Relaxed surfaces of Ge3Se3P2 (R3m)

Miller indices refer to the conventional cell with roughly a = 7.4 Å, c = 9.9 Å. A slab's termination, or an adsorbate's site, needn't be the most stable one. Unless it was free, the lattice is the bulk crystal's, which may come from another functional.

A (20-25) slab (18 Ge, 12 P and 18 Se atoms), relaxed in r2SCAN+D4 with the first 20 atoms held:
48
Lattice="7.7223 0 0 -3.8612 13.1956 0 0 0 25.1033" pbc="T T F"
Se 3.861 4.233 10.53
P 0 4.454 10.641
P 3.861 12.428 10.731
Ge 0 12.833 10.994
Ge 1.756 5.98 11.156
Ge 5.966 5.98 11.156
Se 2.041 1.569 12.217
Se 5.682 1.569 12.217
Se 0 8.006 12.319
P 3.861 8.227 12.431
P 3.861 3.006 12.521
Ge 0 3.411 12.784
Ge -2.105 9.754 12.945
Ge 2.105 9.754 12.945
Se 1.82 5.343 14.007
Se 5.902 5.343 14.007
Se 3.861 11.779 14.109
P 0 12 14.221
P 0 6.779 14.311
Ge 3.861 7.184 14.574
P 3.861 9.882 7.187
Se 0 9.771 7.258
Ge -2.077 11.369 7.694
Ge 2.077 11.369 7.694
Se -1.788 7.107 8.773
Se 1.788 7.107 8.773
Se 0 0.543 8.889
P 3.861 0.715 8.907
P 0 8.52 9.176
Ge 3.861 8.787 9.295
Ge 2.081 2.152 9.548
Ge 5.641 2.152 9.548
Se -2.018 11.001 10.353
Se 2.018 11.001 10.353
Ge 2.064 0.281 14.805
Ge 5.658 0.281 14.805
Se 3.861 2.532 15.631
Se -2.051 9.122 15.785
Se 2.051 9.122 15.785
P 0 2.687 15.917
P 3.861 10.517 16.102
Ge 0 10.873 16.295
Ge 1.821 4.188 16.391
Ge 5.901 4.188 16.391
Se -1.79 13.156 17.573
Se 1.79 13.156 17.573
P 3.861 1.397 17.757
Ge 0 1.656 18.079
